Relaxed point defects in Ag2BaMnAs2O8 (P-3)

Each is one defect in a periodic cell, named by the atoms that it adds and removes. Nearby atoms may have rearranged, and its site needn't be the most stable one. Unless it was free, the lattice is the bulk crystal's, which may come from another functional.

One O vacancy (Ag16As16Ba8Mn8O63), relaxed in r2SCAN+rVV10:
111
Lattice="-10.9845 0 0 16.4768 9.5129 0 10.9845 0 -14.6677" pbc="T T T"
Ba 10.97 0.021 -14.645
O 8.276 1.572 -14.607
O 13.725 1.624 -14.607
Ba 13.719 4.733 -14.645
Ba 8.264 4.758 -14.645
O 10.955 6.317 -14.606
O 16.478 6.342 -14.565
As 2.745 1.587 -12.935
As 8.241 1.586 -12.935
As 10.984 6.34 -12.934
As 16.477 6.342 -12.891
O 3.884 0.443 -12.386
O 1.195 1.162 -12.37
O 6.68 1.171 -12.387
O 8.646 3.14 -12.368
O 12.127 5.211 -12.368
O 22.389 7.898 -12.386
O 9.367 0.453 -12.335
O 14.147 3.13 -12.335
Ag 5.496 3.186 -12.276
O 17.629 5.219 -12.321
O 9.439 5.93 -12.335
O 14.928 5.906 -12.323
Ag 13.741 7.917 -12.276
O 16.873 7.902 -12.321
Ag 19.207 7.923 -12.276
Ag 10.984 3.171 -12
Mn 5.492 0 -11.039
Mn 0 0.057 -10.972
Mn 8.287 4.728 -10.972
Mn 13.682 4.729 -10.972
Ag 8.353 1.632 -9.768
Ag 2.649 1.66 -9.768
Ag 10.969 6.22 -9.768
Ag 16.477 6.342 -9.78
O 5.009 1.605 -9.69
O 7.012 3.558 -9.685
O 13.308 6.418 -9.686
O 20.821 8.291 -9.689
O 18.128 9.049 -9.687
O 12.617 9.129 -9.69
O -0.322 1.629 -9.587
O 12.482 3.663 -9.586
O 9.81 4.222 -9.587
O 4.346 4.319 -9.635
O 7.818 6.361 -9.635
O 15.298 8.347 -9.633
As 5.465 3.141 -9.113
As 19.263 7.919 -9.113
As 13.719 7.966 -9.113
As 10.985 3.171 -8.785
Ba 5.492 0 -7.392
O 5.497 3.111 -7.435
Ba 8.112 4.78 -7.355
Ba 13.814 4.855 -7.355
O 13.674 7.954 -7.435
O 19.272 7.963 -7.435
Ba 16.521 9.392 -7.355
O -2.559 1.68 -7.271
O 2.57 1.7 -7.27
O 10.973 6.134 -7.271
O 5.492 6.342 -7.204
As -2.687 1.584 -5.606
As 2.718 1.638 -5.606
As 10.953 6.292 -5.606
As 5.492 6.342 -5.524
O 3.889 0.496 -5.117
O -4.261 1.141 -5.118
O 11.356 7.877 -5.116
O -1.585 0.422 -5.021
O 1.188 1.204 -4.978
O 8.686 3.125 -4.978
O 3.172 3.173 -5.021
O 6.607 5.18 -4.973
O 12.094 5.184 -4.979
O 9.396 5.918 -5.022
O 3.928 5.957 -4.973
O 16.925 7.889 -4.973
Ag 5.505 3.131 -4.935
Ag 0 3.171 -4.923
Ag 13.689 7.937 -4.936
Ag 8.266 7.959 -4.936
Mn -5.493 0 -3.733
Mn -0.004 0.003 -3.642
Mn 2.745 4.752 -3.643
Mn 8.243 4.757 -3.643
O -5.898 1.624 -2.392
Ag -2.748 1.58 -2.404
Ag 2.752 1.585 -2.404
Ag 10.982 6.346 -2.404
O 9.781 8.348 -2.391
O 12.595 9.052 -2.393
O -0.415 1.625 -2.307
O 1.547 3.584 -2.307
O 7.049 3.589 -2.314
O -1.131 4.304 -2.308
O 4.359 4.305 -2.305
Ag 5.493 6.341 -2.348
O 2.331 6.369 -2.314
O 7.824 6.378 -2.306
O 15.28 8.342 -2.304
O 7.097 9.066 -2.314
As 5.496 3.158 -1.759
As 8.247 7.936 -1.759
As 13.718 7.93 -1.759
As 0 3.171 -1.713
O -5.491 3.101 -0.09
O 8.298 7.963 -0.09
O 13.669 7.962 -0.09
Ba -5.492 -0.001 -0.023
O 0 3.171 -0.044
